Relaxed surfaces of HoNi4Sb2 (P42/mnm)

Miller indices refer to the conventional cell with roughly a = 7.5 Å, c = 4.0 Å. A slab's termination, or an adsorbate's site, needn't be the most stable one. Unless it was free, the lattice is the bulk crystal's, which may come from another functional.

A (210) slab (12 Ho, 48 Ni and 24 Sb atoms), relaxed in RPBE with the first 34 atoms held:
84
Lattice="8.2076 0 0 0 16.9386 0 0 0 25.5032" pbc="T T F"
Ni 2.052 15.684 10.881
Ni 6.156 15.684 10.881
Ho 2.052 8.469 11.058
Ho 6.156 8.469 11.058
Ni 2.052 1.254 11.234
Ni 6.156 1.254 11.234
Ni 0 5.693 11.642
Ni 4.104 5.693 11.642
Sb 2.052 11.353 12.019
Sb 6.156 11.353 12.019
Ni 2.052 3.972 12.14
Ni 6.156 3.972 12.14
Sb 0 2.427 12.247
Sb 4.104 2.427 12.247
Ni 0 16.762 12.312
Ni 4.104 16.762 12.312
Ho 0 13.551 12.752
Ho 4.104 13.551 12.752
Ni 0 10.34 13.191
Ni 4.104 10.34 13.191
Sb 0 7.737 13.256
Sb 4.104 7.737 13.256
Ni 2.052 6.191 13.363
Ni 6.156 6.191 13.363
Sb 2.052 15.749 13.484
Sb 6.156 15.749 13.484
Ni 0 4.47 13.861
Ni 4.104 4.47 13.861
Ni 2.052 8.909 14.269
Ni 6.156 8.909 14.269
Ho 2.052 1.694 14.445
Ho 6.156 1.694 14.445
Ni 2.052 11.418 14.622
Ni 6.156 11.418 14.622
Ho 2.052 13.022 7.595
Sb 0.005 9.509 8.24
Sb 4.099 9.509 8.24
Ni 2.052 8.029 8.447
Ni 6.156 8.04 8.429
Sb 2.052 0.949 8.573
Sb 6.156 1 8.589
Ni 4.13 12.224 8.912
Ni 8.181 12.224 8.912
Ni 2.052 10.802 9.137
Ni 6.156 10.732 9.217
Ho 0.014 3.236 9.411
Ho 4.09 3.236 9.411
Ni 4.113 7.028 9.377
Ni 8.198 7.028 9.377
Sb 4.133 14.645 9.6
Sb 8.178 14.645 9.6
Sb 2.052 5.57 9.813
Sb 6.156 5.551 9.819
Ni 4.111 0.241 9.888
Ni 8.2 0.241 9.888
Ni 6.156 13.127 10.196
Ni 2.052 13.173 10.239
Ni 0.008 10.615 10.672
Ni 4.096 10.615 10.672
Ni 4.111 16.487 14.831
Ni 8.2 16.487 14.831
Ni 6.156 13.929 15.264
Ni 2.052 13.975 15.307
Ni 0.007 9.922 15.615
Ni 4.096 9.922 15.615
Sb 2.052 4.612 15.684
Sb 6.156 4.594 15.69
Sb 0.029 12.457 15.903
Sb 4.074 12.457 15.903
Ni 0.009 3.136 16.126
Ni 4.095 3.136 16.126
Ho 4.118 6.927 16.092
Ho 8.193 6.927 16.092
Ni 2.052 16.37 16.286
Ni 6.156 16.3 16.366
Ni 0.026 14.878 16.591
Ni 4.077 14.878 16.591
Sb 2.052 9.163 16.914
Sb 6.156 9.214 16.93
Ni 2.052 2.123 17.074
Ni 6.156 2.135 17.056
Sb 4.108 0.654 17.264
Sb 8.203 0.654 17.264
Ho 6.156 14.079 17.908

A (210) slab with H added as an adsorbate (1 H, 12 Ho, 48 Ni and 24 Sb atoms), relaxed in RPBE with the first 55 atoms held:
85
Lattice="8.2076 0 0 0 16.9386 0 0 0 25.5032" pbc="T T F"
Ho 2.052 13.022 6.345
Sb 0.005 9.509 6.99
Sb 4.099 9.509 6.99
Ni 2.052 8.029 7.197
Ni 6.156 8.04 7.179
Sb 2.052 0.949 7.323
Sb 6.156 1 7.339
Ni 4.13 12.224 7.662
Ni 8.181 12.224 7.662
Ni 2.052 10.802 7.887
Ni 6.156 10.732 7.967
Ni 4.113 7.028 8.127
Ni 8.198 7.028 8.127
Ho 0.014 3.236 8.161
Ho 4.09 3.236 8.161
Sb 4.133 14.645 8.35
Sb 8.178 14.645 8.35
Ni 4.111 0.241 8.638
Ni 8.2 0.241 8.638
Sb 2.052 5.57 8.563
Sb 6.156 5.551 8.569
Ni 6.156 13.127 8.946
Ni 2.052 13.173 8.989
Ni 0.008 10.615 9.422
Ni 4.096 10.615 9.422
Ni 2.052 15.684 9.631
Ni 6.156 15.684 9.631
Ho 2.052 8.469 9.808
Ho 6.156 8.469 9.808
Ni 2.052 1.254 9.984
Ni 6.156 1.254 9.984
Ni 0 5.693 10.392
Ni 4.104 5.693 10.392
Sb 2.052 11.353 10.769
Sb 6.156 11.353 10.769
Ni 2.052 3.972 10.89
Ni 6.156 3.972 10.89
Sb 0 2.427 10.997
Sb 4.104 2.427 10.997
Ni 0 16.762 11.062
Ni 4.104 16.762 11.062
Ho 0 13.551 11.502
Ho 4.104 13.551 11.502
Ni 0 10.34 11.941
Ni 4.104 10.34 11.941
Sb 0 7.737 12.006
Sb 4.104 7.737 12.006
Ni 2.052 6.191 12.113
Ni 6.156 6.191 12.113
Sb 2.052 15.749 12.234
Sb 6.156 15.749 12.234
Ni 0 4.47 12.611
Ni 4.104 4.47 12.611
Ni 2.052 8.909 13.019
Ni 6.156 8.909 13.019
Ho 2.051 1.785 13.22
Ho 6.156 1.778 13.23
Ni 2.054 11.38 13.397
Ni 6.149 11.369 13.389
Ni 4.114 16.572 13.562
Ni 8.197 16.577 13.561
Ni 6.163 13.92 14.008
Ni 2.059 13.948 14.082
Ni 0.004 9.903 14.363
Ni 4.098 9.909 14.364
Sb 6.156 4.649 14.461
Sb 2.051 4.658 14.47
Sb 0.005 12.438 14.626
Sb 4.097 12.445 14.64
Ni 0.008 3.206 14.906
Ni 4.095 3.206 14.904
Ho 4.114 6.957 14.854
Ho 8.197 6.958 14.855
Ni 6.163 16.297 15.083
Ni 2.06 16.415 15.074
Ni 0.054 14.892 15.304
Ni 4.08 14.896 15.307
H 1.836 14.795 15.546
Sb 2.052 9.187 15.678
Sb 6.154 9.226 15.698
Ni 2.054 2.144 15.837
Ni 6.154 2.211 15.84
Sb 4.132 0.7 15.983
Sb 8.182 0.708 15.98
Ho 6.159 14.103 16.637

A (210) slab with H added as an adsorbate (1 H, 12 Ho, 48 Ni and 24 Sb atoms), relaxed in RPBE with the first 55 atoms held:
85
Lattice="8.2076 0 0 0 16.9386 0 0 0 25.5032" pbc="T T F"
Ho 2.052 13.022 6.345
Sb 0.005 9.509 6.99
Sb 4.099 9.509 6.99
Ni 2.052 8.029 7.197
Ni 6.156 8.04 7.179
Sb 2.052 0.949 7.323
Sb 6.156 1 7.339
Ni 4.13 12.224 7.662
Ni 8.181 12.224 7.662
Ni 2.052 10.802 7.887
Ni 6.156 10.732 7.967
Ni 4.113 7.028 8.127
Ni 8.198 7.028 8.127
Ho 0.014 3.236 8.161
Ho 4.09 3.236 8.161
Sb 4.133 14.645 8.35
Sb 8.178 14.645 8.35
Ni 4.111 0.241 8.638
Ni 8.2 0.241 8.638
Sb 2.052 5.57 8.563
Sb 6.156 5.551 8.569
Ni 6.156 13.127 8.946
Ni 2.052 13.173 8.989
Ni 0.008 10.615 9.422
Ni 4.096 10.615 9.422
Ni 2.052 15.684 9.631
Ni 6.156 15.684 9.631
Ho 2.052 8.469 9.808
Ho 6.156 8.469 9.808
Ni 2.052 1.254 9.984
Ni 6.156 1.254 9.984
Ni 0 5.693 10.392
Ni 4.104 5.693 10.392
Sb 2.052 11.353 10.769
Sb 6.156 11.353 10.769
Ni 2.052 3.972 10.89
Ni 6.156 3.972 10.89
Sb 0 2.427 10.997
Sb 4.104 2.427 10.997
Ni 0 16.762 11.062
Ni 4.104 16.762 11.062
Ho 0 13.551 11.502
Ho 4.104 13.551 11.502
Ni 0 10.34 11.941
Ni 4.104 10.34 11.941
Sb 0 7.737 12.006
Sb 4.104 7.737 12.006
Ni 2.052 6.191 12.113
Ni 6.156 6.191 12.113
Sb 2.052 15.749 12.234
Sb 6.156 15.749 12.234
Ni 0 4.47 12.611
Ni 4.104 4.47 12.611
Ni 2.052 8.909 13.019
Ni 6.156 8.909 13.019
Ho 2.052 1.782 13.217
Ho 6.156 1.773 13.23
Ni 2.052 11.378 13.397
Ni 6.156 11.369 13.389
Ni 4.115 16.568 13.564
Ni 8.196 16.568 13.564
Ni 6.156 13.921 14.012
Ni 2.052 13.944 14.074
Ni 0.005 9.907 14.363
Ni 4.099 9.907 14.363
Sb 2.052 4.659 14.473
Sb 6.156 4.651 14.461
Sb 0.005 12.443 14.634
Sb 4.098 12.443 14.634
Ni 0.007 3.205 14.904
Ni 4.096 3.205 14.904
Ho 4.115 6.958 14.855
Ho 8.197 6.958 14.855
Ni 6.156 16.288 15.088
Ni 2.052 16.425 15.072
Ni 0.056 14.892 15.318
Ni 4.047 14.892 15.318
H 2.052 14.795 15.544
Sb 2.052 9.188 15.679
Sb 6.156 9.227 15.697
Ni 2.052 2.142 15.834
Ni 6.156 2.209 15.839
Sb 4.132 0.702 15.982
Sb 8.179 0.702 15.982
Ho 6.156 14.102 16.638

A (210) slab with H added as an adsorbate (1 H, 12 Ho, 48 Ni and 24 Sb atoms), relaxed in RPBE with the first 55 atoms held:
85
Lattice="8.2076 0 0 0 16.9386 0 0 0 25.5032" pbc="T T F"
Ho 2.052 13.022 6.345
Sb 0.005 9.509 6.99
Sb 4.099 9.509 6.99
Ni 2.052 8.029 7.197
Ni 6.156 8.04 7.179
Sb 2.052 0.949 7.323
Sb 6.156 1 7.339
Ni 4.13 12.224 7.662
Ni 8.181 12.224 7.662
Ni 2.052 10.802 7.887
Ni 6.156 10.732 7.967
Ni 4.113 7.028 8.127
Ni 8.198 7.028 8.127
Ho 0.014 3.236 8.161
Ho 4.09 3.236 8.161
Sb 4.133 14.645 8.35
Sb 8.178 14.645 8.35
Ni 4.111 0.241 8.638
Ni 8.2 0.241 8.638
Sb 2.052 5.57 8.563
Sb 6.156 5.551 8.569
Ni 6.156 13.127 8.946
Ni 2.052 13.173 8.989
Ni 0.008 10.615 9.422
Ni 4.096 10.615 9.422
Ni 2.052 15.684 9.631
Ni 6.156 15.684 9.631
Ho 2.052 8.469 9.808
Ho 6.156 8.469 9.808
Ni 2.052 1.254 9.984
Ni 6.156 1.254 9.984
Ni 0 5.693 10.392
Ni 4.104 5.693 10.392
Sb 2.052 11.353 10.769
Sb 6.156 11.353 10.769
Ni 2.052 3.972 10.89
Ni 6.156 3.972 10.89
Sb 0 2.427 10.997
Sb 4.104 2.427 10.997
Ni 0 16.762 11.062
Ni 4.104 16.762 11.062
Ho 0 13.551 11.502
Ho 4.104 13.551 11.502
Ni 0 10.34 11.941
Ni 4.104 10.34 11.941
Sb 0 7.737 12.006
Sb 4.104 7.737 12.006
Ni 2.052 6.191 12.113
Ni 6.156 6.191 12.113
Sb 2.052 15.749 12.234
Sb 6.156 15.749 12.234
Ni 0 4.47 12.611
Ni 4.104 4.47 12.611
Ni 2.052 8.909 13.019
Ni 6.156 8.909 13.019
Ho 6.156 1.768 13.215
Ho 2.052 1.8 13.284
Ni 2.052 11.374 13.39
Ni 6.156 11.369 13.413
Ni 0.002 16.551 13.558
Ni 4.101 16.551 13.558
Ni 6.156 13.895 13.977
Ni 2.052 13.955 14.029
Sb 2.052 4.789 14.272
Ni 0.015 9.915 14.362
Ni 4.088 9.915 14.362
Sb 6.156 4.572 14.523
Sb 0.034 12.447 14.651
Sb 4.07 12.447 14.651
Ho 4.171 6.98 14.858
Ho 8.141 6.98 14.858
Ni 0.159 3.203 15.02
Ni 3.944 3.203 15.02
Ni 6.156 16.286 15.035
Ni 2.052 16.386 15.021
Ni 0.029 14.88 15.271
Ni 4.075 14.88 15.271
Sb 2.052 9.167 15.674
Sb 6.156 9.285 15.71
Ni 6.156 2.187 15.779
Sb 4.172 0.593 16.033
Sb 8.14 0.593 16.033
Ni 2.052 1.91 16.03
H 2.052 3.364 16.422
Ho 6.156 14.105 16.615

A (210) slab with CH3 added as an adsorbate (1 C, 3 H, 12 Ho, 48 Ni and 24 Sb atoms), relaxed in RPBE with the first 55 atoms held:
88
Lattice="8.2076 0 0 0 16.9386 0 0 0 25.5032" pbc="T T F"
Ho 2.052 13.022 6.345
Sb 0.005 9.509 6.99
Sb 4.099 9.509 6.99
Ni 2.052 8.029 7.197
Ni 6.156 8.04 7.179
Sb 2.052 0.949 7.323
Sb 6.156 1 7.339
Ni 4.13 12.224 7.662
Ni 8.181 12.224 7.662
Ni 2.052 10.802 7.887
Ni 6.156 10.732 7.967
Ni 4.113 7.028 8.127
Ni 8.198 7.028 8.127
Ho 0.014 3.236 8.161
Ho 4.09 3.236 8.161
Sb 4.133 14.645 8.35
Sb 8.178 14.645 8.35
Ni 4.111 0.241 8.638
Ni 8.2 0.241 8.638
Sb 2.052 5.57 8.563
Sb 6.156 5.551 8.569
Ni 6.156 13.127 8.946
Ni 2.052 13.173 8.989
Ni 0.008 10.615 9.422
Ni 4.096 10.615 9.422
Ni 2.052 15.684 9.631
Ni 6.156 15.684 9.631
Ho 2.052 8.469 9.808
Ho 6.156 8.469 9.808
Ni 2.052 1.254 9.984
Ni 6.156 1.254 9.984
Ni 0 5.693 10.392
Ni 4.104 5.693 10.392
Sb 2.052 11.353 10.769
Sb 6.156 11.353 10.769
Ni 2.052 3.972 10.89
Ni 6.156 3.972 10.89
Sb 0 2.427 10.997
Sb 4.104 2.427 10.997
Ni 0 16.762 11.062
Ni 4.104 16.762 11.062
Ho 0 13.551 11.502
Ho 4.104 13.551 11.502
Ni 0 10.34 11.941
Ni 4.104 10.34 11.941
Sb 0 7.737 12.006
Sb 4.104 7.737 12.006
Ni 2.052 6.191 12.113
Ni 6.156 6.191 12.113
Sb 2.052 15.749 12.234
Sb 6.156 15.749 12.234
Ni 0 4.47 12.611
Ni 4.104 4.47 12.611
Ni 2.052 8.909 13.019
Ni 6.156 8.909 13.019
Ho 6.156 1.734 13.23
Ho 2.059 1.759 13.217
Ni 2.008 11.396 13.402
Ni 6.12 11.393 13.42
Ni 4.144 16.478 13.59
Ni 8.207 15.968 13.715
Ni 6.122 13.932 13.972
Ni 1.942 14.059 14.118
Sb 6.153 4.641 14.439
Ni 4.084 9.94 14.357
Ni 8.196 9.956 14.358
Sb 2.061 4.658 14.461
Sb 3.992 12.491 14.631
Sb 8.198 12.533 14.629
Ni 0.017 3.187 14.875
Ni 4.102 3.17 14.896
Ho 4.115 6.985 14.856
Ho 8.183 6.977 14.851
Ni 2.087 16.446 15.031
Ni 6.158 16.216 15.189
Ni 4.04 14.881 15.359
Sb 2.034 9.219 15.661
Sb 6.146 9.294 15.702
Ni 2.065 2.133 15.835
Ni 6.166 2.184 15.828
Sb 8.196 0.704 15.854
Sb 4.143 0.68 15.999
Ni 0.144 14.962 15.971
Ho 6.157 13.789 16.652
C 8.195 14.458 17.962
H 8.144 13.387 18.268
H 0.98 14.793 18.3
H 7.473 15.022 18.598

A (210) slab with CH3 added as an adsorbate (1 C, 3 H, 12 Ho, 48 Ni and 24 Sb atoms), relaxed in RPBE with the first 55 atoms held:
88
Lattice="8.2076 0 0 0 16.9386 0 0 0 25.5032" pbc="T T F"
Ho 2.052 13.022 6.345
Sb 0.005 9.509 6.99
Sb 4.099 9.509 6.99
Ni 2.052 8.029 7.197
Ni 6.156 8.04 7.179
Sb 2.052 0.949 7.323
Sb 6.156 1 7.339
Ni 4.13 12.224 7.662
Ni 8.181 12.224 7.662
Ni 2.052 10.802 7.887
Ni 6.156 10.732 7.967
Ni 4.113 7.028 8.127
Ni 8.198 7.028 8.127
Ho 0.014 3.236 8.161
Ho 4.09 3.236 8.161
Sb 4.133 14.645 8.35
Sb 8.178 14.645 8.35
Ni 4.111 0.241 8.638
Ni 8.2 0.241 8.638
Sb 2.052 5.57 8.563
Sb 6.156 5.551 8.569
Ni 6.156 13.127 8.946
Ni 2.052 13.173 8.989
Ni 0.008 10.615 9.422
Ni 4.096 10.615 9.422
Ni 2.052 15.684 9.631
Ni 6.156 15.684 9.631
Ho 2.052 8.469 9.808
Ho 6.156 8.469 9.808
Ni 2.052 1.254 9.984
Ni 6.156 1.254 9.984
Ni 0 5.693 10.392
Ni 4.104 5.693 10.392
Sb 2.052 11.353 10.769
Sb 6.156 11.353 10.769
Ni 2.052 3.972 10.89
Ni 6.156 3.972 10.89
Sb 0 2.427 10.997
Sb 4.104 2.427 10.997
Ni 0 16.762 11.062
Ni 4.104 16.762 11.062
Ho 0 13.551 11.502
Ho 4.104 13.551 11.502
Ni 0 10.34 11.941
Ni 4.104 10.34 11.941
Sb 0 7.737 12.006
Sb 4.104 7.737 12.006
Ni 2.052 6.191 12.113
Ni 6.156 6.191 12.113
Sb 2.052 15.749 12.234
Sb 6.156 15.749 12.234
Ni 0 4.47 12.611
Ni 4.104 4.47 12.611
Ni 2.052 8.909 13.019
Ni 6.156 8.909 13.019
Ho 2.052 1.774 13.229
Ho 6.156 1.773 13.228
Ni 2.052 11.388 13.417
Ni 6.156 11.393 13.409
Ni 4.119 16.524 13.568
Ni 8.192 16.524 13.568
Ni 6.156 13.94 14.002
Ni 2.052 13.969 14.046
Ni 0.002 9.95 14.364
Ni 4.102 9.95 14.364
Sb 6.156 4.637 14.468
Sb 2.052 4.653 14.462
Sb 0.018 12.486 14.659
Sb 4.085 12.486 14.659
Ni 0.01 3.178 14.908
Ni 4.093 3.178 14.908
Ho 4.113 6.963 14.852
Ho 8.198 6.963 14.852
Ni 2.052 16.387 15.002
Ni 6.156 16.318 15.086
Ni 0.026 14.903 15.312
Ni 4.078 14.903 15.312
Sb 2.052 9.218 15.66
Sb 6.156 9.247 15.676
Ni 6.156 2.161 15.837
Ni 2.052 2.137 15.855
Sb 4.111 0.666 15.993
Sb 8.2 0.666 15.993
Ho 6.156 14.071 16.869
C 6.156 14.29 19.232
H 5.268 14.838 19.599
H 7.043 14.838 19.599
H 6.156 13.309 19.742

A (210) slab (12 Ho, 48 Ni and 24 Sb atoms), relaxed in RPBE with the first 55 atoms held:
84
Lattice="8.2076 0 0 0 16.9386 0 0 0 25.5032" pbc="T T F"
Ho 2.052 13.022 6.345
Sb 0.005 9.509 6.99
Sb 4.099 9.509 6.99
Ni 2.052 8.029 7.197
Ni 6.156 8.04 7.179
Sb 2.052 0.949 7.323
Sb 6.156 1 7.339
Ni 4.13 12.224 7.662
Ni 8.181 12.224 7.662
Ni 2.052 10.802 7.887
Ni 6.156 10.732 7.967
Ni 4.113 7.028 8.127
Ni 8.198 7.028 8.127
Ho 0.014 3.236 8.161
Ho 4.09 3.236 8.161
Sb 4.133 14.645 8.35
Sb 8.178 14.645 8.35
Ni 4.111 0.241 8.638
Ni 8.2 0.241 8.638
Sb 2.052 5.57 8.563
Sb 6.156 5.551 8.569
Ni 6.156 13.127 8.946
Ni 2.052 13.173 8.989
Ni 0.008 10.615 9.422
Ni 4.096 10.615 9.422
Ni 2.052 15.684 9.631
Ni 6.156 15.684 9.631
Ho 2.052 8.469 9.808
Ho 6.156 8.469 9.808
Ni 2.052 1.254 9.984
Ni 6.156 1.254 9.984
Ni 0 5.693 10.392
Ni 4.104 5.693 10.392
Sb 2.052 11.353 10.769
Sb 6.156 11.353 10.769
Ni 2.052 3.972 10.89
Ni 6.156 3.972 10.89
Sb 0 2.427 10.997
Sb 4.104 2.427 10.997
Ni 0 16.762 11.062
Ni 4.104 16.762 11.062
Ho 0 13.551 11.502
Ho 4.104 13.551 11.502
Ni 0 10.34 11.941
Ni 4.104 10.34 11.941
Sb 0 7.737 12.006
Sb 4.104 7.737 12.006
Ni 2.052 6.191 12.113
Ni 6.156 6.191 12.113
Sb 2.052 15.749 12.234
Sb 6.156 15.749 12.234
Ni 0 4.47 12.611
Ni 4.104 4.47 12.611
Ni 2.052 8.909 13.019
Ni 6.156 8.909 13.019
Ho 2.05 1.777 13.231
Ho 6.157 1.774 13.222
Ni 2.051 11.384 13.395
Ni 6.155 11.384 13.412
Ni 4.112 16.548 13.565
Ni 8.2 16.538 13.567
Ni 6.157 13.922 14.002
Ni 2.049 13.969 14.048
Ni 0.008 9.933 14.364
Ni 4.095 9.931 14.364
Sb 6.155 4.635 14.467
Sb 2.052 4.657 14.463
Sb 0.03 12.468 14.658
Sb 4.072 12.466 14.655
Ni 0.011 3.186 14.908
Ni 4.093 3.185 14.91
Ho 4.119 6.96 14.851
Ho 8.192 6.959 14.85
Ni 2.052 16.388 15.016
Ni 6.155 16.327 15.09
Ni 0.02 14.901 15.31
Ni 4.082 14.901 15.295
Sb 2.051 9.19 15.672
Sb 6.155 9.246 15.687
Ni 6.157 2.164 15.832
Ni 2.051 2.152 15.856
Sb 4.108 0.678 16.001
Sb 8.203 0.676 16.001
Ho 6.149 14.119 16.641
